Relaxed crystal structures

YZrIrO6 (I4mm), relaxed in r2SCAN:
{"group": "I4mm", "cell": {"a": 3.574, "c": 15.467}, "sites": [["Y", "2a", 0, 0, 0], ["Zr", "2a", 0, 0, 0.3374], ["Ir", "2a", 0, 0, 0.669], ["O", "4b", 0, 0.5, 0.0955], ["O", "4b", 0, 0.5, 0.2447], ["O", "4b", 0, 0.5, 0.4096]]}

YZrIrO6 (Pna21), relaxed in r2SCAN:
{"group": "Pna2_1", "cell": {"a": 11.214, "b": 5.307, "c": 7.482}, "sites": [["Y", "4a", 0.0475, 0.5396, 0.25], ["Ir", "4a", 0.1296, 0.0549, 0.0001], ["Zr", "4a", 0.1509, 0.062, 0.5076], ["O", "4a", 0.9765, 0.2343, 0.0472], ["O", "4a", 0.9751, 0.25, 0.4535], ["O", "4a", 0.2043, 0.3714, 0.074], ["O", "4a", 0.2108, 0.4082, 0.4341], ["O", "4a", 0.143, 0.9298, 0.2388], ["O", "4a", 0.1127, 0.1842, 0.7644]]}

YZrIrO6 (P321), relaxed in r2SCAN:
{"group": "P321", "cell": {"a": 8.933, "c": 4.955}, "sites": [["Zr", "3e", 0.3716, 0, 0], ["Y", "3f", 0.7076, 0, 0.5], ["Ir", "1a", 0, 0, 0], ["Ir", "2d", "1/3", "2/3", 0.495], ["O", "6g", 0.1301, 0.9177, 0.7895], ["O", "6g", 0.4301, 0.5558, 0.7275], ["O", "6g", 0.2437, 0.7817, 0.2633]]}

YZrIrO6 (Pc), relaxed in r2SCAN:
{"group": "Pc", "cell": {"a": 7.842, "b": 5.542, "c": 5.337, "beta": 107.35}, "sites": [["Ir", "2a", 0, 0.3446, 0], ["Y", "2a", 0.6526, 0.7438, 0.7527], ["Zr", "2a", 0.3302, 0.8049, 0.1716], ["O", "2a", 0.8585, 0.4079, 0.6225], ["O", "2a", 0.1378, 0.3862, 0.3778], ["O", "2a", 0.846, 0.1062, 0.0276], ["O", "2a", 0.1797, 0.127, 0.929], ["O", "2a", 0.4912, -0.0483, 0.9657], ["O", "2a", 0.5026, 0.4342, 0.8733]]}

YZrIrO6 (P21/c), relaxed in r2SCAN:
{"group": "P2_1/n", "cell": {"a": 5.569, "b": 5.31, "c": 14.993, "beta": 89.13}, "sites": [["Y", "4e", 0.2288, 0.7601, 0.0019], ["Ir", "4e", 0.3342, 0.3309, 0.1674], ["Zr", "4e", 0.6732, 0.8303, 0.1676], ["O", "4e", 0.0858, 0.4212, 0.0929], ["O", "4e", 0.9101, 0.9164, 0.0781], ["O", "4e", 0.4235, 0.0403, 0.0892], ["O", "4e", 0.5529, 0.5319, 0.0888], ["O", "4e", 0.1467, 0.1485, 0.2608], ["O", "4e", 0.876, 0.6913, 0.2705]]}

YZrIrO6 (Cc), relaxed in r2SCAN:
{"group": "Cc", "cell": {"a": 60.315, "b": 5.357, "c": 5.342, "beta": 89.07}, "sites": [["Ir", "4a", 0, 0.3399, 0], ["Ir", "4a", 0.0836, 0.3406, 0.1214], ["Ir", "4a", 0.1672, 0.3405, 0.2428], ["Ir", "4a", 0.2498, 0.3429, 0.3877], ["Y", "4a", 0.9551, 0.7578, 0.9377], ["Y", "4a", 0.0412, 0.7839, 0.0622], ["Y", "4a", 0.1255, 0.7849, 0.1819], ["Y", "4a", 0.2098, 0.7808, 0.3041], ["Zr", "4a", 0.2918, 0.795, 0.3886], ["Zr", "4a", 0.3292, 0.7039, 0.8726], ["Zr", "4a", 0.3754, 0.7916, 0.5305], ["Zr", "4a", 0.4135, 0.717, 0.0186], ["O", "4a", 0.9833, 0.3893, 0.6843], ["O", "4a", 0.0191, 0.4182, 0.2884], ["O", "4a", 0.9792, 0.1142, 0.1169], ["O", "4a", 0.021, 0.0965, 0.8872], ["O", "4a", 0.0659, 0.4027, 0.8172], ["O", "4a", 0.1019, 0.4092, 0.4194], ["O", "4a", 0.0626, 0.1054, 0.2348], ["O", "4a", 0.1047, 0.1016, 1.0077], ["O", "4a", 0.1489, 0.4101, 0.9455], ["O", "4a", 0.1849, 0.4009, 0.5482], ["O", "4a", 0.1462, 0.1008, 0.3564], ["O", "4a", 0.1884, 0.1066, 0.1305], ["O", "4a", 0.2306, 0.4282, 0.0905], ["O", "4a", 0.2642, 0.3596, 0.7278], ["O", "4a", 0.2305, 0.0824, 0.4832], ["O", "4a", 0.2739, 0.129, 0.2323], ["O", "4a", 0.3062, 0.5013, 0.1381], ["O", "4a", 0.3135, 0.9812, 0.1249], ["O", "4a", 0.3461, 0.4117, 0.0315], ["O", "4a", 0.3572, 0.0845, 0.3694], ["O", "4a", 0.39, 0.5181, 0.2758], ["O", "4a", 0.3974, 1.0028, 0.2681], ["O", "4a", 0.4325, 0.5487, 0.7266], ["O", "4a", 0.4396, 0.079, 0.6039]]}

YIrO4 (Pc), relaxed in r2SCAN:
{"group": "Pc", "cell": {"a": 4.924, "b": 5.608, "c": 5.432, "beta": 96.41}, "sites": [["Ir", "2a", 0, 0.3499, 0], ["Y", "2a", 0.4886, 0.804, -0.0036], ["O", "2a", 0.8002, 0.3905, 0.3006], ["O", "2a", 0.2219, 0.4135, 0.724], ["O", "2a", 0.7492, 0.123, 0.8597], ["O", "2a", 0.2506, 0.1092, 0.1441]]}

YZrIrO6 (P21/c), relaxed in r2SCAN:
{"group": "P2_1/n", "cell": {"a": 7.497, "b": 11.246, "c": 5.29, "beta": 89.45}, "sites": [["Y", "4e", 0.259, 0.0489, 0.5401], ["Ir", "4e", 0.0036, 0.1317, 0.0624], ["Zr", "4e", 0.5127, 0.1453, 0.0535], ["O", "4e", 0.0511, 0.9745, 0.2357], ["O", "4e", 0.4592, 0.9787, 0.246], ["O", "4e", 0.0794, 0.2026, 0.3795], ["O", "4e", 0.4383, 0.2139, 0.4033], ["O", "4e", 0.2422, 0.1426, 0.933], ["O", "4e", 0.7671, 0.1133, 0.191]]}

YZrIrO6 (P21/c), no spin, relaxed in r2SCAN:
{"group": "P2_1/n", "cell": {"a": 7.559, "b": 10.822, "c": 5.368, "beta": 90.63}, "sites": [["Y", "4e", 0.2661, 0.0502, 0.5399], ["Ir", "4e", 0.0038, 0.1174, 0.0509], ["Zr", "4e", 0.5133, 0.1484, 0.0486], ["O", "4e", 0.0554, 0.9666, 0.265], ["O", "4e", 0.4581, 0.9784, 0.2471], ["O", "4e", 0.0774, 0.1988, 0.359], ["O", "4e", 0.4485, 0.2249, 0.4042], ["O", "4e", 0.2477, 0.1374, 0.9282], ["O", "4e", 0.7638, 0.1077, 0.1829]]}

YZrIrO6 (P2/c), relaxed in r2SCAN:
{"group": "P2/c", "cell": {"a": 7.551, "b": 5.279, "c": 11.137, "beta": 104.79}, "sites": [["Y", "2e", 0, 0.74, 0.25], ["Y", "2f", 0.5, 0.6801, 0.25], ["Zr", "4g", 0.2096, 0.1821, 0.0765], ["Ir", "4g", 0.2747, 0.2501, 0.3831], ["O", "4g", 0.1738, 0.555, 0.4397], ["O", "4g", 0.5151, 0.3565, 0.3816], ["O", "4g", 0.2906, 0.9752, 0.2718], ["O", "4g", 0.3556, 0.1343, 0.5528], ["O", "4g", 0.0443, 0.0508, 0.3995], ["O", "4g", 0.2016, 0.4458, 0.2164]]}

YZrIrO6 (P-1), relaxed in r2SCAN:
{"group": "P-1", "cell": {"a": 7.346, "b": 7.225, "c": 17.377, "alpha": 89.25, "beta": 90.59, "gamma": 119.98}, "sites": [["Y", "1d", 0.5, 0, 0], ["Y", "1c", 0, 0.5, 0], ["Y", "1e", 0.5, 0.5, 0], ["Y", "2i", 0.6512, 0.8267, 0.3358], ["Y", "2i", 0.1748, 0.8296, 0.3372], ["Zr", "2i", 0.1673, 0.341, 0.3161], ["Zr", "1a", 0, 0, 0], ["Zr", "2i", 0.6511, 0.3116, 0.3579], ["Zr", "2i", 0.3387, 0.1622, 0.1698], ["Ir", "2i", 0.8325, 0.6611, 0.1769], ["Ir", "2i", 0.8275, 0.1634, 0.1716], ["Ir", "1b", 0, 0, 0.5], ["Ir", "1g", 0, 0.5, 0.5], ["Ir", "1h", 0.5, 0.5, 0.5], ["O", "2i", 0.8693, 0.1473, 0.0617], ["O", "2i", 0.877, 0.7249, 0.0652], ["O", "2i", 0.2899, 0.1471, 0.0535], ["O", "2i", 1.0016, 0.4541, 0.3885], ["O", "2i", 0.0207, 0.0478, 0.3842], ["O", "2i", 0.4528, 0.4628, 0.389], ["O", "2i", 0.1884, 0.8018, 0.7174], ["O", "2i", 0.203, 0.3944, 0.7079], ["O", "2i", 0.6239, 0.8015, 0.7123], ["O", "2i", 0.7082, 0.7941, 0.4758], ["O", "2i", 0.7013, 0.4027, 0.476], ["O", "2i", 0.0852, 0.7914, 0.4726], ["O", "2i", 0.8836, 0.146, 0.796], ["O", "2i", 0.8804, 0.7424, 0.8011], ["O", "2i", 0.2454, 0.1249, 0.7941], ["O", "2i", 0.5512, 0.4775, 0.147], ["O", "2i", 0.5431, 0.0576, 0.1442], ["O", "2i", 0.9096, 0.4516, 0.1438], ["O", "2i", 0.5028, 0.0024, 0.3845], ["O", "2i", 0.6781, 0.3503, 0.7091], ["O", "2i", 0.3303, 0.6628, 0.0299]]}

YZrIrO6 (Pca21), relaxed in r2SCAN:
{"group": "Pca2_1", "cell": {"a": 5.575, "b": 14.873, "c": 5.331}, "sites": [["Y", "4a", 0.983, 0.7458, 0.74], ["Ir", "4a", 0.1019, 0.9256, 0.3203], ["Zr", "4a", 0.0516, 0.5853, 0.192], ["O", "4a", 0.8622, 0.8497, 0.4167], ["O", "4a", 0.1577, 0.856, 0.0051], ["O", "4a", 0.8699, 0.007, 0.1452], ["O", "4a", 0.8153, 0.6742, 0.0517], ["O", "4a", 0.2015, 0.6715, 0.4562], ["O", "4a", 0.8551, 0.4894, 0.3735]]}

YZrSbO6 (Pca21), no spin, relaxed in r2SCAN:
{"group": "Pca2_1", "cell": {"a": 5.605, "b": 15.216, "c": 5.301}, "sites": [["Y", "4a", 0.9726, 0.7391, 0.74], ["Sb", "4a", 0.0754, 0.9169, 0.3012], ["Zr", "4a", 0.0546, 0.5839, 0.1978], ["O", "4a", 0.8477, 0.839, 0.4236], ["O", "4a", 0.1633, 0.8557, -0.0122], ["O", "4a", 0.8689, 0.0077, 0.1351], ["O", "4a", 0.8115, 0.6662, 0.0493], ["O", "4a", 0.204, 0.67, 0.4589], ["O", "4a", 0.8621, 0.4869, 0.3702]]}

YZrSbO6 (P21/c), no spin, relaxed in r2SCAN:
{"group": "P2_1/n", "cell": {"a": 5.626, "b": 5.294, "c": 15.131, "beta": 90.43}, "sites": [["Y", "4e", 0.2184, 0.747, 0.0015], ["Sb", "4e", 0.3239, 0.303, 0.167], ["Zr", "4e", 0.6914, 0.8097, 0.164], ["O", "4e", 0.0724, 0.4317, 0.0929], ["O", "4e", 0.9078, 0.9214, 0.0765], ["O", "4e", 0.419, 0.0193, 0.0911], ["O", "4e", 0.5468, 0.5129, 0.0925], ["O", "4e", 0.1258, 0.1204, 0.2549], ["O", "4e", 0.8884, 0.659, 0.2675]]}

YZrIrO6 (Pca21), relaxed in r2SCAN:
{"group": "Pca2_1", "cell": {"a": 5.596, "b": 29.738, "c": 5.327}, "sites": [["Y", "4a", 0.0101, 0.038, 0.2448], ["Y", "4a", 0.983, 0.2932, 0.74], ["Ir", "4a", 0.8977, 0.1293, 0.8191], ["Ir", "4a", 0.1021, 0.2033, 0.3194], ["Zr", "4a", 0.0527, 0.3736, 0.1905], ["Zr", "4a", 0.9386, 0.4581, 0.6984], ["O", "4a", 0.2392, -0.0011, 0.4956], ["O", "4a", 0.1313, 0.0904, 0.9176], ["O", "4a", 0.8466, 0.0951, 0.5007], ["O", "4a", 0.1312, 0.1695, 0.6449], ["O", "4a", 0.8687, 0.1632, 0.1428], ["O", "4a", 0.1581, 0.2382, 0.0042], ["O", "4a", 0.8632, 0.2412, 0.417], ["O", "4a", 0.8193, 0.3283, 0.0562], ["O", "4a", 0.2003, 0.3306, 0.4567], ["O", "4a", 0.1454, 0.4109, 0.8705], ["O", "4a", 0.8509, 0.42, 0.3808], ["O", "4a", 0.849, 0.4964, 0.0158]]}

YZrIrO6 (Pca21), relaxed in r2SCAN:
{"group": "Pca2_1", "cell": {"a": 5.417, "b": 15.004, "c": 5.311}, "sites": [["Y", "4a", 1.0041, 0.7448, 0.74], ["Ir", "4a", 0.9017, 0.924, 0.1447], ["Zr", "4a", 0.0273, 0.58, 0.1911], ["O", "4a", 0.1508, 0.8488, 0.0546], ["O", "4a", 0.8389, 0.8531, 0.4563], ["O", "4a", 0.1277, 0.0089, 0.3197], ["O", "4a", 0.8217, 0.6805, 0.0651], ["O", "4a", 0.202, 0.6622, 0.4546], ["O", "4a", 0.7967, 0.5069, 0.4345]]}

YZrIrO6 (Pbca), relaxed in r2SCAN:
{"group": "Pbca", "cell": {"a": 30.025, "b": 5.359, "c": 5.332}, "sites": [["Ir", "8c", 0.2118, 0.9021, 0.7118], ["Y", "8c", 0.1223, 0.0048, 0.3093], ["Zr", "8c", 0.0393, 0.0275, 0.7532], ["O", "8c", 0.1742, 0.1545, 0.6235], ["O", "8c", 0.1762, 0.8383, 0.0216], ["O", "8c", 0.2548, 0.1264, 0.8871], ["O", "8c", 0.0912, 0.8242, 0.641], ["O", "8c", 0.08, 0.2045, 0.0206], ["O", "8c", 0.0054, 0.7548, 0.4727]]}

YZrIrO6 (Pca21), relaxed in r2SCAN+rVV10:
{"group": "Pca2_1", "cell": {"a": 5.525, "b": 14.85, "c": 5.315}, "sites": [["Y", "4a", 0.9845, 0.7462, 0.74], ["Ir", "4a", 0.1008, 0.9252, 0.325], ["Zr", "4a", 0.0465, 0.5853, 0.196], ["O", "4a", 0.8565, 0.8499, 0.419], ["O", "4a", 0.1592, 0.8549, 0.0114], ["O", "4a", 0.8705, 0.0074, 0.1499], ["O", "4a", 0.8103, 0.6734, 0.0466], ["O", "4a", 0.203, 0.6719, 0.4555], ["O", "4a", 0.8487, 0.4906, 0.3836]]}

YZrIrO6 (Pca21), relaxed in r2SCAN+rVV10:
{"group": "Pca2_1", "cell": {"a": 5.38, "b": 14.953, "c": 5.303}, "sites": [["Y", "4a", 0.0054, 0.7453, 0.74], ["Ir", "4a", 0.9024, 0.9238, 0.1428], ["Zr", "4a", 0.0268, 0.5795, 0.188], ["O", "4a", 0.1552, 0.8488, 0.0541], ["O", "4a", 0.8386, 0.8525, 0.4535], ["O", "4a", 0.1273, 0.0092, 0.3179], ["O", "4a", 0.8229, 0.6818, 0.0676], ["O", "4a", 0.202, 0.6613, 0.4549], ["O", "4a", 0.7892, 0.5083, 0.435]]}

YZrIrO6 (P21/c), relaxed in r2SCAN:
{"group": "P2_1/c", "cell": {"a": 11.126, "b": 5.318, "c": 7.409, "beta": 102.43}, "sites": [["Y", "4e", 0.2438, 0.2186, 0.0245], ["Zr", "4e", 0.4177, 0.7051, 0.3124], ["Ir", "4e", 0.1096, 0.7293, 0.7611], ["O", "4e", 0.0427, 0.0974, 0.3292], ["O", "4e", 0.1133, 0.6265, 0.5073], ["O", "4e", 0.2177, 0.0121, 0.741], ["O", "4e", 0.2659, 0.5376, 0.8223], ["O", "4e", 0.3996, 0.564, 0.5626], ["O", "4e", 0.4297, 0.0782, 0.6361]]}

YIrO4 (Pca21), relaxed in r2SCAN:
{"group": "Pca2_1", "cell": {"a": 5.55, "b": 9.871, "c": 5.374}, "sites": [["Y", "4a", 0.01, 0.1146, 0.245], ["Ir", "4a", 0.8973, 0.3886, 0.8211], ["O", "4a", 0.2395, 0.9967, 0.4957], ["O", "4a", 0.1342, 0.2721, 0.9184], ["O", "4a", 0.8455, 0.2853, 0.5057], ["O", "4a", 0.1305, 0.5098, 0.6447]]}

YZrIrO6 (Pca21), relaxed in HSE06:
{"group": "Pca2_1", "cell": {"a": 5.598, "b": 14.873, "c": 5.309}, "sites": [["Y", "4a", 0.9835, 0.7445, 0.74], ["Ir", "4a", 0.1034, 0.9257, 0.3109], ["Zr", "4a", 0.0553, 0.585, 0.1885], ["O", "4a", 0.8724, 0.8501, 0.4121], ["O", "4a", 0.154, 0.8573, -0.0086], ["O", "4a", 0.8675, 0.006, 0.1354], ["O", "4a", 0.8203, 0.6749, 0.0563], ["O", "4a", 0.2007, 0.6703, 0.4574], ["O", "4a", 0.8587, 0.4888, 0.3663]]}

YZrIrO6 (P21/c), relaxed in HSE06:
{"group": "P2_1/c", "cell": {"a": 11.084, "b": 5.304, "c": 7.414, "beta": 102.32}, "sites": [["Y", "4e", 0.2446, 0.2164, 0.0257], ["Zr", "4e", 0.4173, 0.7028, 0.3115], ["Ir", "4e", 0.1102, 0.733, 0.7606], ["O", "4e", 0.0399, 0.0975, 0.3257], ["O", "4e", 0.1153, 0.6255, 0.5068], ["O", "4e", 0.2192, 0.0121, 0.7422], ["O", "4e", 0.2639, 0.5401, 0.8229], ["O", "4e", 0.4001, 0.5662, 0.563], ["O", "4e", 0.4302, 0.0808, 0.6375]]}
